Relaxed point defects in Sc12Co2Si2SnOs (P-6)

Each is one defect in a periodic cell, named by the atoms that it adds and removes. Nearby atoms may have rearranged, and its site needn't be the most stable one. Unless it was free, the lattice is the bulk crystal's, which may come from another functional.

One Sc vacancy (Co6Os3Sc35Si6Sn3, net moment 4.7 μB), relaxed in r2SCAN:
53
Lattice="3.6826 -6.3785 7.7148 -7.3653 0 7.7148 -3.6826 -6.3785 -7.7148" pbc="T T T"
Co -3.883 -6.459 -5.795
Sc -4.611 -4.86 -3.822
Sc -4.557 -7.919 -3.682
Sc -1.958 -8.693 -1.961
Sc -2.099 -3.816 -2.027
Sc -6.772 -6.318 -1.908
Co -3.333 -6.234 -1.942
Sc -4.565 -7.868 -0.175
Sc -0.83 -11.263 -0.129
Si -7.37 -8.496 -0.003
Si -3.619 -2.173 0
Sc -0.899 -1.642 0.044
Sc -9.303 -6.51 0.103
Sc -4.363 -4.826 0.138
Sn -1.817 -6.366 0.25
Sn -7.341 -4.237 0.245
Sc -6.537 -6.626 1.911
Sc -5.689 -2.384 1.91
Sc -5.715 -10.102 2.031
Sc -2.278 -9.078 2.038
Co -3.821 -6.664 1.999
Sc 0.526 -6.23 2.143
Sc -1.931 -3.755 2.187
Os -7.4 -4.212 3.186
Sc -9.139 -6.254 3.625
Sc -4.788 -4.813 3.717
Si -0.054 -8.543 3.834
Si -3.681 -2.08 3.843
Si -7.327 -8.478 3.904
Os -3.657 -10.629 4.031
Sc -1.951 -6.38 4.027
Sc -4.593 -7.959 4.067
Os -0.006 -4.309 4.083
Sc 0.755 -6.67 5.681
Sc -2.468 -3.715 5.685
Sc -5.839 -2.658 5.679
Sc -5.808 -10.058 5.84
Sc -2.111 -9.143 5.8
Sc -6.813 -6.294 5.849
Co -4.012 -6.077 5.851
Sn 0.023 -4.241 7.324
Sc -1.928 -6.397 7.538
Si -7.346 -8.493 7.752
Sc -4.643 -7.749 7.843
Sc -4.6 -4.709 7.862
Sc -6.112 -10.081 9.61
Sc 0.625 -6.333 9.712
Co -3.455 -6.182 9.658
Sc -5.936 -2.723 9.958
Sc -4.52 -8.069 11.427
Sc -1.835 -6.303 11.676
Sc -4.597 -4.842 11.726
Co -3.674 -6.745 13.523

One Co vacancy (Co5Os3Sc36Si6Sn3, net moment 8.4 μB), relaxed in r2SCAN:
53
Lattice="3.6826 -6.3785 7.7148 -7.3653 0 7.7148 -3.6826 -6.3785 -7.7148" pbc="T T T"
Sc -2.231 -9.07 -2.095
Sc -6.739 -6.289 -2.095
Sc -2.077 -3.776 -2.095
Co -3.683 -6.379 -2.002
Sc -4.67 -7.845 -0.023
Sc -1.919 -6.5 -0.023
Sc -4.459 -4.79 -0.023
Sc -0.771 -11.145 0.098
Sn -3.67 -10.618 0.12
Sc -9.267 -6.517 0.098
Sn -7.36 -4.27 0.12
Sn -0.018 -4.248 0.12
Sc -1.01 -1.474 0.098
Co -3.683 -6.379 1.898
Sc -2.116 -8.915 2.043
Sc -6.662 -6.467 2.043
Sc -2.269 -3.754 2.043
Sc -5.871 -10.1 2.058
Sc 0.634 -6.412 2.058
Sc -5.812 -2.623 2.058
Sc -0.884 -11.183 3.74
Sc -9.243 -6.4 3.74
Sc -0.921 -1.553 3.74
Os -3.658 -10.64 3.75
Os -7.386 -4.269 3.75
Os -0.005 -4.226 3.75
Si -7.348 -8.528 3.919
Si 0.011 -8.478 3.919
Sc -4.562 -7.961 3.904
Sc -1.872 -6.349 3.904
Sc -4.613 -4.826 3.904
Si -3.711 -2.13 3.919
Sc -2.18 -9.128 5.638
Sc -6.814 -6.305 5.638
Sc -2.053 -3.703 5.638
Sc -5.78 -10.161 5.731
Sc 0.642 -6.304 5.731
Sc -5.909 -2.671 5.731
Co -3.683 -6.379 5.8
Si -7.373 -8.482 7.682
Si -0.015 -8.523 7.682
Sc -4.683 -7.833 7.67
Sc -1.923 -6.517 7.67
Sc -4.442 -4.785 7.67
Si -3.659 -2.13 7.682
Co -3.683 -6.379 9.604
Sc -5.833 -9.901 9.749
Sc 0.443 -6.479 9.749
Sc -5.658 -2.755 9.749
Sc -4.569 -7.903 11.623
Sc -1.919 -6.384 11.623
Sc -4.559 -4.849 11.623
Co -3.683 -6.379 13.641

One Os vacancy (Co6Os2Sc36Si6Sn3, net moment 11.6 μB), relaxed in r2SCAN:
53
Lattice="3.6826 -6.3785 7.7148 -7.3653 0 7.7148 -3.6826 -6.3785 -7.7148" pbc="T T T"
Co -3.788 -6.2 -5.801
Sc -4.509 -8.05 -3.797
Sc -4.616 -4.883 -3.741
Sc -1.961 -8.721 -2.061
Sc -6.787 -6.472 -1.989
Co -3.269 -6.269 -1.965
Sc -2.191 -3.739 -1.89
Sc -0.877 -11.197 -0.277
Sc -4.595 -7.918 -0.277
Sc -9.339 -6.437 0.014
Sc -4.487 -4.869 0.014
Si -3.671 -2.137 -0.018
Sn -7.365 -4.252 0.06
Sn 0 -4.252 0.137
Sc -1.882 -6.459 0.166
Sc -0.97 -1.519 0.166
Sc -6.544 -6.642 1.773
Sc -5.706 -2.347 1.773
Co -3.784 -6.559 1.913
Sc -5.686 -10.11 2.05
Sc -2.23 -9.156 2.05
Sc 0.671 -6.471 2.062
Sc -2.257 -3.724 2.062
Sc -9.13 -6.253 3.655
Sc -4.75 -4.781 3.655
Si 0.026 -8.612 3.797
Si -7.285 -8.429 3.797
Si -3.789 -2.095 3.797
Sc -1.822 -6.258 3.918
Sc -4.511 -7.934 3.974
Os -3.683 -10.631 4.115
Os 0 -4.252 4.606
Sc -5.894 -10.022 5.726
Sc -2.05 -9.02 5.726
Sc 0.793 -6.698 5.654
Co -3.985 -6.075 5.75
Sc -2.515 -3.716 5.654
Sc -6.714 -6.407 5.825
Sc -5.825 -2.611 5.825
Sc -1.893 -6.399 7.438
Sn 0 -4.252 7.429
Si -7.362 -8.49 7.697
Sc -4.588 -7.83 7.729
Si -3.697 -2.131 7.697
Sc -4.513 -4.779 7.881
Sc -6.163 -10.147 9.488
Co -3.475 -6.376 9.628
Sc 0.551 -6.248 9.765
Sc -5.779 -2.562 9.777
Sc -4.533 -8.102 11.37
Sc -4.717 -4.828 11.633
Sc -1.921 -6.318 11.689
Co -3.794 -6.792 13.465

One Sn vacancy (Co6Os3Sc36Si6Sn2, net moment 6.2 μB), relaxed in r2SCAN:
53
Lattice="3.6826 -6.3785 7.7148 -7.3653 0 7.7148 -3.6826 -6.3785 -7.7148" pbc="T T T"
Co -3.568 -6.589 -5.79
Sc -4.543 -7.991 -3.78
Sc -1.914 -6.37 -3.692
Sc -6.746 -6.319 -2.062
Sc -2.514 -3.702 -2.011
Sc -2.143 -9.109 -1.899
Co -4.047 -6.118 -1.921
Sc -1.985 -6.385 -0.177
Sc -0.854 -1.467 -0.177
Si -7.368 -8.456 0
Si -3.724 -2.153 0
Sc -0.701 -11.194 0.103
Sc -4.686 -7.767 0.103
Sc -9.112 -6.308 0.092
Sc -4.711 -4.737 0.092
Sn -3.683 -10.631 0.224
Sc -6.141 -10.118 1.862
Sc -2.009 -8.758 1.862
Co -3.558 -6.174 1.925
Sc 0.626 -6.318 1.976
Sc -2.101 -3.762 1.976
Sc -6.806 -6.236 2.255
Sc -5.927 -2.776 2.255
Os -3.683 -10.631 3.109
Sc -1.082 -11.18 3.655
Sc -4.507 -8.104 3.655
Si -7.406 -8.555 3.84
Si -0.023 -8.444 3.84
Si -3.619 -2.137 3.84
Sc -1.856 -6.317 3.935
Sc -4.574 -4.851 4.023
Os 0 -4.252 4.017
Os -7.365 -4.252 4.138
Sc -5.782 -10.134 5.652
Sc -2.203 -9.062 5.652
Sc -6.585 -6.704 5.704
Sc -5.632 -2.351 5.704
Co -3.726 -6.825 5.793
Sc 0.548 -6.346 5.816
Sc -2.087 -3.68 5.816
Sn -7.365 -4.252 7.303
Sc -4.526 -4.905 7.538
Si -7.322 -8.527 7.715
Sc -4.59 -8.09 7.807
Sc -1.979 -6.553 7.817
Sc 0.785 -6.638 9.577
Co -3.922 -6.372 9.64
Sc -5.89 -2.678 9.691
Sc -5.681 -10.124 9.969
Sc -1.776 -6.23 11.37
Sc -4.649 -4.827 11.65
Sc -4.56 -7.914 11.738
Co -3.274 -6.193 13.508

One Si vacancy (Co6Os3Sc36Si5Sn3, net moment 2.9 μB), relaxed in r2SCAN:
53
Lattice="3.6826 -6.3785 7.7148 -7.3653 0 7.7148 -3.6826 -6.3785 -7.7148" pbc="T T T"
Co -3.702 -6.275 -5.837
Sc -4.619 -7.901 -3.92
Sc -1.941 -6.437 -3.829
Sc -4.573 -4.837 -3.826
Sc -2.323 -9.12 -2.166
Sc -6.765 -6.393 -2.037
Sc -2.119 -3.747 -2.048
Co -3.697 -6.433 -1.879
Sc -0.714 -11.066 -0.027
Sn -3.668 -10.634 0.011
Si -7.365 -8.505 0.036
Sc -4.664 -7.861 0.032
Sc -1.861 -6.606 -0.027
Sc -9.274 -6.487 0.032
Sc -4.421 -4.803 -0.004
Sn -0.01 -4.263 0.011
Sc -0.995 -1.427 -0.004
Co -3.584 -6.413 1.878
Sc -2.141 -3.74 2.018
Sc -5.851 -2.654 2.018
Sc -5.797 -10.08 2.072
Sc -6.785 -6.359 2.072
Sc -2.279 -9.076 2.165
Sc 0.645 -6.245 2.165
Os -3.687 -10.628 3.847
Si 0 -8.505 3.822
Sc -4.533 -4.806 3.795
Os -7.365 -4.257 3.847
Os 0.004 -4.25 3.847
Si -3.683 -2.126 3.829
Sc -4.604 -7.857 3.886
Sc -1.902 -6.378 3.888
Si -7.365 -8.505 3.964
Sc -5.671 -10.209 5.549
Sc -6.736 -6.185 5.549
Sc -2.186 -9.049 5.667
Sc 0.622 -6.34 5.667
Sc -2.154 -3.702 5.678
Sc -5.811 -2.662 5.678
Co -3.722 -6.339 5.836
Sn -3.687 -10.616 7.726
Si 0 -8.505 7.69
Sc -4.791 -7.842 7.688
Sc -1.949 -6.527 7.711
Sc -4.476 -4.788 7.747
Co -3.762 -6.447 9.593
Sc 0.627 -6.363 9.733
Sc -5.831 -2.697 9.787
Sc -5.731 -10.193 9.879
Sc -1.896 -6.429 11.509
Sc -4.572 -7.921 11.603
Sc -4.503 -4.841 11.6
Co -3.628 -6.364 13.551
